Relaxed structures from a DFT study of Cu(111) under a methylated silica monolayer that faces it with 4 methyl groups per Si8O12 cell

They can include metastable forms and reference structures, such as a clean host or a free molecule. Learned potentials proposed many of the starting structures, and made any amorphous part.

A slab (Cu64), relaxed in r2SCAN+rVV10 with the first 32 atoms held:
64
Lattice="10.07 0 0 -5.035 8.7208 0 0 0 30" pbc="T T F"
Cu 0 0 7.5
Cu 2.517 0 7.5
Cu 5.035 0 7.5
Cu 7.552 0 7.5
Cu -1.259 2.18 7.5
Cu 1.259 2.18 7.5
Cu 3.776 2.18 7.5
Cu 6.294 2.18 7.5
Cu -2.518 4.36 7.5
Cu 0 4.36 7.5
Cu 2.517 4.36 7.5
Cu 5.035 4.36 7.5
Cu -3.776 6.541 7.5
Cu -1.259 6.541 7.5
Cu 1.259 6.541 7.5
Cu 3.776 6.541 7.5
Cu 0 1.453 9.556
Cu 2.517 1.453 9.556
Cu 5.035 1.453 9.556
Cu 7.552 1.453 9.556
Cu -1.259 3.634 9.556
Cu 1.259 3.634 9.556
Cu 3.776 3.634 9.556
Cu 6.294 3.634 9.556
Cu -2.518 5.814 9.556
Cu 0 5.814 9.556
Cu 2.517 5.814 9.556
Cu 5.035 5.814 9.556
Cu -3.776 7.994 9.556
Cu -1.259 7.994 9.556
Cu 1.259 7.994 9.556
Cu 3.776 7.994 9.556
Cu 1.259 0.727 11.592
Cu 3.776 0.727 11.592
Cu 6.294 0.727 11.592
Cu 8.811 0.727 11.592
Cu 0 2.907 11.592
Cu 2.517 2.907 11.592
Cu 5.035 2.907 11.592
Cu 7.552 2.907 11.592
Cu -1.259 5.087 11.592
Cu 1.259 5.087 11.592
Cu 3.776 5.087 11.592
Cu 6.294 5.087 11.592
Cu -2.518 7.267 11.592
Cu 0 7.267 11.592
Cu 2.517 7.267 11.592
Cu 5.035 7.267 11.592
Cu 0 0 13.627
Cu 2.517 0 13.627
Cu 5.035 0 13.627
Cu 7.552 0 13.627
Cu -1.259 2.18 13.627
Cu 1.259 2.18 13.627
Cu 3.776 2.18 13.627
Cu 6.294 2.18 13.627
Cu -2.518 4.36 13.627
Cu 0 4.36 13.627
Cu 2.517 4.36 13.627
Cu 5.035 4.36 13.627
Cu -3.776 6.541 13.627
Cu -1.259 6.541 13.627
Cu 1.259 6.541 13.627
Cu 3.776 6.541 13.627

A slab (C8Cu64H24O12Si8), relaxed in r2SCAN+rVV10 with the first 32 atoms held:
116
Lattice="10.07 0 0 -5.035 8.7208 0 0 0 30" pbc="T T F"
Cu 0 0 7.5
Cu 2.517 0 7.5
Cu 5.035 0 7.5
Cu 7.552 0 7.5
Cu -1.259 2.18 7.5
Cu 1.259 2.18 7.5
Cu 3.776 2.18 7.5
Cu 6.294 2.18 7.5
Cu -2.518 4.36 7.5
Cu 0 4.36 7.5
Cu 2.517 4.36 7.5
Cu 5.035 4.36 7.5
Cu -3.776 6.541 7.5
Cu -1.259 6.541 7.5
Cu 1.259 6.541 7.5
Cu 3.776 6.541 7.5
Cu 0 1.453 9.556
Cu 2.517 1.453 9.556
Cu 5.035 1.453 9.556
Cu 7.552 1.453 9.556
Cu -1.259 3.634 9.556
Cu 1.259 3.634 9.556
Cu 3.776 3.634 9.556
Cu 6.294 3.634 9.556
Cu -2.518 5.814 9.556
Cu 0 5.814 9.556
Cu 2.517 5.814 9.556
Cu 5.035 5.814 9.556
Cu -3.776 7.994 9.556
Cu -1.259 7.994 9.556
Cu 1.259 7.994 9.556
Cu 3.776 7.994 9.556
Cu 1.257 0.726 11.591
Cu 3.777 0.727 11.592
Cu 6.292 0.726 11.59
Cu 8.813 0.727 11.59
Cu 0.001 2.907 11.59
Cu 2.517 2.908 11.59
Cu 5.034 2.907 11.589
Cu 7.553 2.908 11.59
Cu -1.26 5.087 11.59
Cu 1.259 5.086 11.591
Cu 3.775 5.087 11.591
Cu 6.294 5.087 11.593
Cu -2.518 7.268 11.589
Cu 0 7.269 11.59
Cu 2.518 7.267 11.588
Cu 5.035 7.269 11.591
Cu 0 0 13.631
Cu 2.516 0 13.623
Cu 5.034 0 13.629
Cu 7.554 -0.001 13.616
Cu -1.259 2.182 13.623
Cu 1.259 2.18 13.621
Cu 3.775 2.182 13.622
Cu 6.294 2.182 13.617
Cu -2.517 4.36 13.63
Cu -0.003 4.36 13.62
Cu 2.518 4.36 13.629
Cu 5.033 4.36 13.621
Cu -3.777 6.544 13.623
Cu -1.26 6.54 13.62
Cu 1.26 6.541 13.617
Cu 3.777 6.541 13.623
H -0.322 8.484 16.077
H 2.461 3.947 16.303
H 7.667 4.142 16.272
H 8.916 0.184 16.392
H 0.613 0.156 16.474
H 5.685 1.153 16.601
H 5.948 4.445 16.568
H 0.822 4.558 16.571
H 2.202 5.669 16.622
H 1.304 8.23 16.725
C 5.433 0.113 16.828
H -2.948 5.758 16.756
C 1.866 4.661 16.884
C 6.96 4.687 16.909
C -0.291 0.515 16.978
H -0.273 1.609 16.964
Si -0.337 8.67 18.509
O 3.338 0.832 18.583
Si 7.198 4.225 18.677
Si 2.062 4.339 18.689
O 4.605 6.974 18.694
Si 4.657 8.602 18.707
O 7.007 2.618 18.831
O -0.715 7.116 18.799
O 1.649 2.805 19.02
O -1.371 4.596 19.182
O 3.604 4.57 19.151
O 8.36 0.421 19.457
O 0.925 0.341 19.571
Si 2.178 1.376 19.587
O 6.14 5.01 19.635
O 1.12 5.345 19.559
O 5.738 0.455 19.66
Si 4.661 5.685 19.691
Si -0.431 5.809 19.725
Si 7.089 1.346 19.846
C 2.826 1.54 21.305
H 3.658 2.248 21.322
C 4.276 6.182 21.421
C -0.781 6.187 21.493
H 3.263 6.588 21.475
C 7.223 1.904 21.595
H -1.83 6.463 21.619
H 3.193 0.584 21.685
H 8.134 2.489 21.738
H -0.163 7.02 21.837
H 4.968 6.952 21.77
H 6.374 2.533 21.871
H 2.053 1.903 21.984
H -0.579 5.326 22.132
H 4.339 5.332 22.104
H 7.255 1.055 22.281

A slab (C8Cu64H24O12Si8), relaxed in r2SCAN+rVV10 with the first 32 atoms held:
116
Lattice="10.07 0 0 -5.035 8.7208 0 0 0 30" pbc="T T F"
Cu 0 0 7.5
Cu 2.517 0 7.5
Cu 5.035 0 7.5
Cu 7.552 0 7.5
Cu -1.259 2.18 7.5
Cu 1.259 2.18 7.5
Cu 3.776 2.18 7.5
Cu 6.294 2.18 7.5
Cu -2.518 4.36 7.5
Cu 0 4.36 7.5
Cu 2.517 4.36 7.5
Cu 5.035 4.36 7.5
Cu -3.776 6.541 7.5
Cu -1.259 6.541 7.5
Cu 1.259 6.541 7.5
Cu 3.776 6.541 7.5
Cu 0 1.453 9.556
Cu 2.517 1.453 9.556
Cu 5.035 1.453 9.556
Cu 7.552 1.453 9.556
Cu -1.259 3.634 9.556
Cu 1.259 3.634 9.556
Cu 3.776 3.634 9.556
Cu 6.294 3.634 9.556
Cu -2.518 5.814 9.556
Cu 0 5.814 9.556
Cu 2.517 5.814 9.556
Cu 5.035 5.814 9.556
Cu -3.776 7.994 9.556
Cu -1.259 7.994 9.556
Cu 1.259 7.994 9.556
Cu 3.776 7.994 9.556
Cu 1.259 0.727 11.589
Cu 3.776 0.728 11.589
Cu 6.294 0.727 11.589
Cu 8.812 0.728 11.59
Cu -0.001 2.907 11.59
Cu 2.519 2.907 11.59
Cu 5.035 2.907 11.59
Cu 7.553 2.907 11.59
Cu -1.259 5.088 11.589
Cu 1.259 5.089 11.589
Cu 3.777 5.087 11.589
Cu 6.295 5.089 11.59
Cu -2.518 7.267 11.591
Cu 0.001 7.268 11.591
Cu 2.517 7.268 11.591
Cu 5.037 7.267 11.589
Cu 0.002 -0.001 13.62
Cu 2.519 0.003 13.621
Cu 5.035 0.003 13.621
Cu 7.553 0.004 13.617
Cu -1.259 2.181 13.629
Cu 1.26 2.18 13.617
Cu 3.778 2.18 13.628
Cu 6.295 2.181 13.623
Cu -2.516 4.359 13.62
Cu 0.001 4.362 13.62
Cu 2.518 4.362 13.618
Cu 5.036 4.362 13.619
Cu -3.776 6.541 13.629
Cu -1.256 6.541 13.62
Cu 1.258 6.541 13.627
Cu 3.78 6.541 13.618
H 1.062 6.47 16.138
H 4.27 2.318 16.196
H 6.12 6.135 16.216
H 8.555 1.855 16.295
H -0.204 3.026 16.506
H 2.783 6.601 16.544
H -2.894 7.523 16.531
H 2.566 2.621 16.569
H 0.112 1.292 16.707
H 1.729 8.019 16.677
H 3.767 3.893 16.834
H -2.294 5.875 16.787
C 1.78 6.936 16.825
C -0.62 2.087 16.883
C 3.591 2.815 16.899
C -3.17 6.524 16.882
O 3.655 0.583 18.635
Si 3.892 2.192 18.607
Si 1.375 6.482 18.564
Si -3.774 6.57 18.622
Si -1.037 2.223 18.673
O 1.389 4.862 18.715
O 4.948 7.477 18.698
O 7.902 3.372 18.889
O -0.109 7.004 18.948
O 5.422 2.482 19.068
O 5.906 5.079 19.145
O 8.439 0.821 19.245
O 0.29 2.597 19.536
Si 6.457 3.617 19.599
O 2.462 7.116 19.6
O -2.641 7.197 19.614
Si -1.221 7.994 19.592
O 2.899 2.908 19.683
Si 3.8 8.035 19.713
Si 1.473 3.673 19.828
H 5.264 0.262 21.284
C -0.744 8.485 21.302
C 6.607 3.532 21.433
C 1.313 4.349 21.534
C 4.4 8.018 21.454
H -4.799 8.669 21.559
H 3.565 0.459 21.729
H 7.022 2.57 21.744
H 0.351 4.853 21.653
H 2.101 5.077 21.738
H 7.262 4.321 21.807
H 4.696 7.01 21.754
H 5.63 3.647 21.908
H -0.669 7.619 21.962
H 3.628 8.364 22.143
H 1.373 3.556 22.281

A slab (C8Cu64H24O12Si8), relaxed in r2SCAN+rVV10 with the first 32 atoms held:
116
Lattice="10.07 0 0 -5.035 8.7208 0 0 0 30" pbc="T T F"
Cu 0 0 7.5
Cu 2.517 0 7.5
Cu 5.035 0 7.5
Cu 7.552 0 7.5
Cu -1.259 2.18 7.5
Cu 1.259 2.18 7.5
Cu 3.776 2.18 7.5
Cu 6.294 2.18 7.5
Cu -2.518 4.36 7.5
Cu 0 4.36 7.5
Cu 2.517 4.36 7.5
Cu 5.035 4.36 7.5
Cu -3.776 6.541 7.5
Cu -1.259 6.541 7.5
Cu 1.259 6.541 7.5
Cu 3.776 6.541 7.5
Cu 0 1.453 9.556
Cu 2.517 1.453 9.556
Cu 5.035 1.453 9.556
Cu 7.552 1.453 9.556
Cu -1.259 3.634 9.556
Cu 1.259 3.634 9.556
Cu 3.776 3.634 9.556
Cu 6.294 3.634 9.556
Cu -2.518 5.814 9.556
Cu 0 5.814 9.556
Cu 2.517 5.814 9.556
Cu 5.035 5.814 9.556
Cu -3.776 7.994 9.556
Cu -1.259 7.994 9.556
Cu 1.259 7.994 9.556
Cu 3.776 7.994 9.556
Cu 1.26 0.726 11.591
Cu 3.776 0.725 11.591
Cu 6.295 0.727 11.59
Cu 8.81 0.726 11.59
Cu -0.001 2.909 11.59
Cu 2.518 2.907 11.589
Cu 5.036 2.908 11.59
Cu 7.552 2.907 11.589
Cu -1.258 5.086 11.592
Cu 1.257 5.087 11.591
Cu 3.777 5.086 11.591
Cu 6.293 5.086 11.59
Cu -2.517 7.268 11.59
Cu 0 7.267 11.59
Cu 2.517 7.268 11.59
Cu 5.035 7.267 11.589
Cu 5.038 -0.001 13.623
Cu 7.552 0 13.629
Cu -1.259 2.18 13.619
Cu 1.258 2.182 13.618
Cu 3.777 2.181 13.616
Cu 6.294 2.179 13.624
Cu 0 4.36 13.631
Cu 2.516 4.36 13.621
Cu 5.036 4.359 13.631
Cu 7.551 4.359 13.622
Cu -3.776 6.54 13.619
Cu -1.258 6.541 13.62
Cu 1.259 6.541 13.622
Cu 3.776 6.541 13.618
Cu -5.035 8.72 13.619
Cu -2.517 8.719 13.628
H -2.514 8.327 16.116
H -0.26 3.739 16.246
H 7.467 0.261 16.259
H 4.834 3.72 16.31
H 0.388 5.361 16.544
H 5.229 5.432 16.522
H 3.463 1.011 16.64
H 1.696 1.111 16.565
H 3.594 7.693 16.607
C 2.536 0.455 16.811
H 3.562 4.869 16.75
H -1.334 5.033 16.802
H 9.075 0.662 16.882
C -0.328 4.615 16.902
C 4.614 4.612 16.906
C 3.22 8.662 16.95
Si -2.595 8.567 18.547
O 1.488 3.456 18.74
Si 0.017 4.145 18.65
Si 4.966 4.308 18.689
O 1.315 7.519 18.704
O -3.942 7.673 18.735
Si 2.554 8.571 18.667
O 6.524 3.879 18.876
O -1.317 7.63 18.868
O 7.034 1.298 19.154
O -1.062 3.051 19.186
O 4.043 3.101 19.273
O 2.385 1.091 19.599
Si 7.467 2.789 19.635
O -0.041 5.452 19.623
O 4.657 5.642 19.566
Si 0.024 7.079 19.595
Si 2.535 2.705 19.739
O 3.701 8.094 19.722
Si 5.047 7.194 19.857
H 5.195 0.106 21.29
C 0.148 7.735 21.312
C 7.292 2.937 21.463
C 2.231 3.188 21.489
H 2.37 4.264 21.614
C 5.732 7.369 21.557
H -3.441 6.754 21.669
H 6.249 2.816 21.764
H 1.209 2.943 21.788
H 7.633 3.916 21.807
H 1.065 7.396 21.798
H -4.064 8.406 21.759
H -0.7 7.418 21.922
H 7.883 2.173 21.973
H 2.915 2.673 22.167
H 5.009 7.049 22.31

A slab (C8Cu64H24O12Si8), relaxed in r2SCAN+rVV10 with the first 32 atoms held:
116
Lattice="10.07 0 0 -5.035 8.7208 0 0 0 30" pbc="T T F"
Cu 0 0 7.5
Cu 2.517 0 7.5
Cu 5.035 0 7.5
Cu 7.552 0 7.5
Cu -1.259 2.18 7.5
Cu 1.259 2.18 7.5
Cu 3.776 2.18 7.5
Cu 6.294 2.18 7.5
Cu -2.518 4.36 7.5
Cu 0 4.36 7.5
Cu 2.517 4.36 7.5
Cu 5.035 4.36 7.5
Cu -3.776 6.541 7.5
Cu -1.259 6.541 7.5
Cu 1.259 6.541 7.5
Cu 3.776 6.541 7.5
Cu 0 1.453 9.556
Cu 2.517 1.453 9.556
Cu 5.035 1.453 9.556
Cu 7.552 1.453 9.556
Cu -1.259 3.634 9.556
Cu 1.259 3.634 9.556
Cu 3.776 3.634 9.556
Cu 6.294 3.634 9.556
Cu -2.518 5.814 9.556
Cu 0 5.814 9.556
Cu 2.517 5.814 9.556
Cu 5.035 5.814 9.556
Cu -3.776 7.994 9.556
Cu -1.259 7.994 9.556
Cu 1.259 7.994 9.556
Cu 3.776 7.994 9.556
Cu 1.258 0.728 11.59
Cu 3.776 0.727 11.589
Cu 6.294 0.729 11.59
Cu 8.81 0.727 11.589
Cu 0.001 2.908 11.591
Cu 2.516 2.907 11.591
Cu 5.036 2.907 11.59
Cu 7.551 2.906 11.591
Cu -1.26 5.089 11.589
Cu 1.258 5.087 11.589
Cu 3.776 5.089 11.591
Cu 6.293 5.087 11.588
Cu -2.517 7.268 11.59
Cu -0.001 7.267 11.59
Cu 2.518 7.267 11.591
Cu 5.033 7.267 11.591
Cu -0.001 0.002 13.62
Cu 2.516 0.003 13.619
Cu 5.034 0.001 13.619
Cu 7.552 0 13.621
Cu -1.259 2.18 13.619
Cu 1.257 2.181 13.63
Cu 3.777 2.18 13.619
Cu 6.292 2.181 13.631
Cu -2.518 4.362 13.62
Cu -0.002 4.364 13.621
Cu 2.516 4.363 13.618
Cu 5.035 4.36 13.62
Cu -1.259 6.541 13.627
Cu 1.257 6.541 13.622
Cu 3.775 6.541 13.631
Cu 6.292 6.54 13.616
H 5.917 1.813 16.222
H 0.752 2.173 16.188
H -1.034 6.621 16.174
H 3.215 6.249 16.32
H 2.482 2.32 16.547
H 4.552 7.396 16.497
H 6.966 3.203 16.556
H -2.735 6.898 16.579
H 1.411 3.717 16.746
H 4.841 5.656 16.687
H 7.568 1.556 16.809
H -1.554 8.199 16.791
C 6.689 2.201 16.897
C 1.483 2.632 16.865
C 4.129 6.463 16.884
C -1.707 7.12 16.881
Si 1.143 2.131 18.605
Si 6.067 2.234 18.632
O -1.558 4.921 18.648
Si -1.356 6.533 18.592
O 1.206 0.509 18.722
O 4.716 3.139 18.703
Si 3.766 6.602 18.685
O 2.657 7.764 18.941
O 0.179 6.861 19.013
O 5.678 0.739 19.14
O -0.342 2.602 19.053
O 3.175 5.203 19.27
O 5.122 6.958 19.507
O 2.24 2.775 19.624
O 7.186 2.859 19.641
Si -1.451 3.631 19.639
Si 1.185 7.996 19.597
Si 3.577 3.695 19.729
O -2.34 7.25 19.677
Si -3.762 8.026 19.821
C -1.017 4.157 21.35
H -0.037 4.64 21.352
C 1.264 7.892 21.435
C 4.19 3.675 21.465
C -3.932 8.682 21.533
H 0.143 0.471 21.648
H 5.061 4.327 21.564
H -1.747 4.872 21.736
H 1.894 0.68 21.753
H 4.49 2.667 21.762
H 1.669 6.928 21.75
H 1.902 8.679 21.843
H 0.269 8 21.872
H -0.978 3.306 22.032
H 3.423 4.02 22.16
H -3.885 7.88 22.271

A slab (C8Cu64H24O12Si8), relaxed in r2SCAN+rVV10 with the first 32 atoms held:
116
Lattice="10.07 0 0 -5.035 8.7208 0 0 0 30" pbc="T T F"
Cu 0 0 7.5
Cu 2.517 0 7.5
Cu 5.035 0 7.5
Cu 7.552 0 7.5
Cu -1.259 2.18 7.5
Cu 1.259 2.18 7.5
Cu 3.776 2.18 7.5
Cu 6.294 2.18 7.5
Cu -2.518 4.36 7.5
Cu 0 4.36 7.5
Cu 2.517 4.36 7.5
Cu 5.035 4.36 7.5
Cu -3.776 6.541 7.5
Cu -1.259 6.541 7.5
Cu 1.259 6.541 7.5
Cu 3.776 6.541 7.5
Cu 0 1.453 9.556
Cu 2.517 1.453 9.556
Cu 5.035 1.453 9.556
Cu 7.552 1.453 9.556
Cu -1.259 3.634 9.556
Cu 1.259 3.634 9.556
Cu 3.776 3.634 9.556
Cu 6.294 3.634 9.556
Cu -2.518 5.814 9.556
Cu 0 5.814 9.556
Cu 2.517 5.814 9.556
Cu 5.035 5.814 9.556
Cu -3.776 7.994 9.556
Cu -1.259 7.994 9.556
Cu 1.259 7.994 9.556
Cu 3.776 7.994 9.556
Cu 1.258 0.728 11.59
Cu 3.776 0.727 11.589
Cu 6.293 0.728 11.59
Cu 8.811 0.727 11.589
Cu 0 2.907 11.592
Cu 2.516 2.907 11.589
Cu 5.035 2.907 11.592
Cu 7.551 2.907 11.59
Cu -1.26 5.088 11.59
Cu 1.258 5.087 11.589
Cu 3.775 5.088 11.59
Cu 6.293 5.087 11.589
Cu -2.517 7.267 11.592
Cu -0.002 7.267 11.589
Cu 2.517 7.267 11.592
Cu 5.033 7.267 11.59
Cu 2.516 0.002 13.622
Cu 5.034 -0.001 13.62
Cu 7.551 0.002 13.621
Cu 10.069 -0.001 13.62
Cu 1.259 2.18 13.629
Cu 3.773 2.179 13.62
Cu 6.294 2.18 13.628
Cu 8.808 2.18 13.62
Cu -0.001 4.362 13.622
Cu 2.516 4.36 13.62
Cu 5.034 4.363 13.621
Cu 7.551 4.36 13.62
Cu -1.259 6.54 13.629
Cu 1.255 6.54 13.62
Cu 3.776 6.54 13.628
Cu 6.29 6.54 13.62
H 6.266 1.877 16.246
H 3.748 6.238 16.246
H 1.289 1.906 16.267
H -1.228 6.267 16.267
H -0.415 2.306 16.526
H 4.568 2.283 16.533
H 2.05 6.644 16.533
H -2.932 6.666 16.526
H 5.817 3.524 16.727
H 3.3 7.884 16.727
H 0.828 3.548 16.752
H -1.689 7.908 16.752
C 0.601 2.487 16.892
C 5.591 2.464 16.879
C -1.916 6.847 16.892
C 3.073 6.825 16.879
Si 0.764 2.008 18.665
Si 5.79 1.998 18.651
Si -1.754 6.368 18.665
Si 3.273 6.358 18.651
O 0.494 0.411 18.814
O 5.53 0.401 18.814
O -2.024 4.771 18.814
O 3.012 4.761 18.814
O 2.265 2.28 19.223
O 7.301 2.28 19.175
O -0.253 6.641 19.223
O 4.784 6.64 19.175
O -0.265 2.88 19.579
O 4.778 2.875 19.581
O -2.783 7.24 19.579
O 2.261 7.235 19.581
Si -1.783 3.445 19.731
Si 3.265 3.449 19.747
Si -4.3 7.806 19.731
Si 0.747 7.809 19.747
C -2.12 3.83 21.5
C 2.958 3.865 21.515
C -4.637 8.19 21.5
C 0.441 8.225 21.515
H 6.911 4.146 21.622
H 1.923 4.189 21.647
H -0.594 8.55 21.647
H 4.394 8.506 21.622
H 6.128 0.317 21.843
H 3.611 4.677 21.843
H 1.041 0.279 21.853
H -1.477 4.639 21.853
H 8.12 2.96 22.138
H 5.603 7.321 22.138
H 3.133 3.006 22.166
H 0.615 7.367 22.166

A slab (C8H24O12Si8), relaxed in r2SCAN+rVV10 with the first 52 atoms held:
52
Lattice="10.07 0 0 -5.035 8.7208 0 0 0 30" pbc="T T F"
Si 3.066 8.711 18.28
H 0.495 4.105 15.866
H 3.124 8.345 15.854
H 5.348 4.558 16.217
H 2.9 0.401 16.257
H 6.943 0.83 16.282
H 8.658 1.268 16.269
H 1.108 5.693 16.345
H -0.627 5.351 16.421
H -0.831 7.94 16.433
C 7.949 0.472 16.509
H 6.673 3.414 16.469
C 0.367 4.925 16.575
H 6.95 5.147 16.676
H 4.498 0.925 16.796
C 6.226 4.343 16.829
C 3.763 0.12 16.864
Si 0.569 4.339 18.309
O 2.04 3.674 18.47
O 4.554 8.124 18.538
Si 5.773 4.227 18.612
O 1.963 7.57 18.641
Si -1.76 8.59 18.624
O -0.56 3.22 18.657
O -2.968 7.504 18.725
O 4.589 3.13 18.81
O 5.253 5.663 19.174
O 2.771 1.271 19.283
O 7.843 1.268 19.257
Si 3.096 2.861 19.399
O 0.407 5.569 19.366
Si 5.629 7.235 19.366
O 7.054 3.778 19.506
O -0.506 8.05 19.502
Si 8.315 2.77 19.668
Si 0.803 7.114 19.692
C 2.981 3.401 21.158
H 3.306 4.44 21.249
C 5.608 7.68 21.155
H -4.101 8.701 21.29
C -1.184 2.804 21.418
C 1.392 7.261 21.43
H 1.96 3.332 21.537
H -0.354 2.112 21.572
H 2.252 6.613 21.609
H 4.601 7.618 21.574
H 1.689 8.29 21.643
H -0.849 3.807 21.69
H -3.814 7.015 21.729
H 3.624 2.79 21.795
H 8.081 2.519 22.099
H 0.608 6.981 22.136

A slab (C8H24O12Si8), relaxed in r2SCAN+rVV10 with the first 52 atoms held:
52
Lattice="10.07 0 0 -5.035 8.7208 0 0 0 30" pbc="T T F"
Si -1.617 8.388 18.466
H 0.859 3.762 15.876
H -1.989 7.981 16.069
H 3.199 8.114 16.053
H 5.89 4.725 16.202
H 3.704 0.878 16.349
H 0.047 5.27 16.318
H 8.661 1.077 16.383
H 1.808 5.159 16.393
H 7.009 3.383 16.482
H 6.991 0.526 16.594
C 0.88 4.608 16.564
C 3.008 0.127 16.73
C 8.039 0.241 16.711
H 2 0.546 16.686
C 6.645 4.33 16.885
H -2.585 5.028 16.909
Si 0.785 4.048 18.316
O 4.688 3.105 18.54
O -0.574 3.181 18.54
O -0.147 7.691 18.513
Si 3.358 8.544 18.469
Si 5.958 4.121 18.582
O 4.908 8.072 18.62
O 2.05 3.098 18.665
O 2.416 7.324 18.989
O -2.68 7.303 19.053
O 5.438 5.538 19.186
O 0.758 5.319 19.335
O 3.403 0.979 19.433
O 8.117 1.108 19.428
Si 3.404 2.607 19.411
Si 0.917 6.93 19.485
Si 5.845 7.076 19.508
O 7.086 3.528 19.596
Si 8.463 2.675 19.697
C 3.481 3.259 21.132
H 3.449 4.351 21.116
C 0.651 7.404 21.245
C 5.633 7.416 21.306
C -0.878 2.88 21.375
H 0.804 8.477 21.374
H 0.041 2.295 21.464
H -4.109 8.429 21.548
H 4.407 2.957 21.625
H -0.631 3.926 21.565
H -0.368 7.168 21.561
H 4.585 7.32 21.6
H 2.643 2.903 21.734
H -3.852 6.718 21.908
H 1.342 6.877 21.906
H 8.502 2.541 22.15

A slab (C8H24O12Si8), relaxed in r2SCAN+rVV10 with the first 52 atoms held:
52
Lattice="10.07 0 0 -5.035 8.7208 0 0 0 30" pbc="T T F"
Si 2.527 0.039 18.51
H 5.026 4.362 15.85
H 2.967 0.025 16.092
H 2.766 8.499 16.093
H -0.728 4.687 16.211
H 1.254 0.3 16.429
H 6.172 0.392 16.396
H 7.551 1.497 16.421
H 1.032 4.771 16.372
H 5.951 5.761 16.417
H 6.642 4.139 16.528
H 2.416 1.613 16.645
C 5.717 4.714 16.618
C 7.221 0.49 16.684
C 2.269 0.537 16.756
C 0.086 5.061 16.835
H 0.036 6.152 16.843
Si 5.001 4.517 18.303
O 3.62 5.363 18.407
Si 7.436 0.182 18.487
O -0.006 2.788 18.543
O 4.663 2.951 18.586
Si -0.031 4.416 18.556
O -2.654 7.145 18.636
O 1.981 7.375 18.84
O 8.985 0.405 18.931
O 4.019 0.439 19.022
O -1.416 4.883 19.259
O 6.511 1.202 19.359
O 6.039 5.039 19.448
Si 2.495 5.95 19.428
O 1.448 0.773 19.488
Si -0.015 1.483 19.519
Si 4.96 1.662 19.534
O 1.22 4.941 19.461
Si -2.643 5.867 19.647
C 3.183 6.138 21.127
H 4.029 6.828 21.11
C -0.435 1.959 21.248
C 4.628 2.07 21.299
H 8.629 2.385 21.281
H 3.579 2.345 21.433
C -2.496 6.411 21.399
H 3.538 5.184 21.521
H 0.264 2.706 21.63
H 5.246 2.911 21.622
H -1.551 6.937 21.554
H -3.307 7.092 21.668
H 2.432 6.533 21.813
H -0.41 1.096 21.915
H 4.84 1.221 21.95
H -2.524 5.56 22.082

A slab (C8H24O12Si8), relaxed in r2SCAN+rVV10 with the first 52 atoms held:
52
Lattice="10.07 0 0 -5.035 8.7208 0 0 0 30" pbc="T T F"
Si 6.136 2.292 18.663
H -1.074 6.544 16.06
H 6.013 1.855 16.245
H 0.799 2.307 16.205
H 4.246 7.37 16.435
H 2.846 6.29 16.456
H 2.519 2.499 16.578
H 7.028 3.263 16.593
H 4.477 5.622 16.593
H -2.754 6.754 16.568
H -1.63 8.108 16.678
C -1.721 7.026 16.795
H 7.654 1.634 16.868
C 6.76 2.26 16.93
C 1.508 2.747 16.909
H 1.397 3.833 16.867
C 3.838 6.46 16.88
Si -1.276 6.524 18.51
Si 1.209 2.151 18.626
O -1.402 4.909 18.639
O 1.309 0.527 18.673
O 4.779 3.191 18.738
Si 3.754 6.608 18.714
O 0.258 6.936 18.859
O -0.277 2.566 19.129
O 2.729 7.798 19.146
O 5.756 0.798 19.177
O 5.228 6.934 19.314
O 3.223 5.221 19.38
O -2.254 7.244 19.6
Si 1.19 8.03 19.624
O 2.309 2.774 19.655
O 7.25 2.926 19.669
Si -1.361 3.647 19.669
Si -3.689 8.002 19.724
Si 3.638 3.702 19.786
C -0.935 4.202 21.372
H 0.071 4.627 21.383
C 4.257 3.625 21.518
C 1.036 7.852 21.451
C -3.922 8.591 21.454
H 0.139 0.354 21.559
H 5.138 4.26 21.636
H 1.881 0.598 21.723
H -1.63 4.968 21.722
H 4.542 2.604 21.783
H 1.406 6.879 21.78
H -0.008 7.94 21.759
H 1.611 8.625 21.966
H -0.957 3.37 22.078
H 3.496 3.959 22.226
H -3.876 7.764 22.165
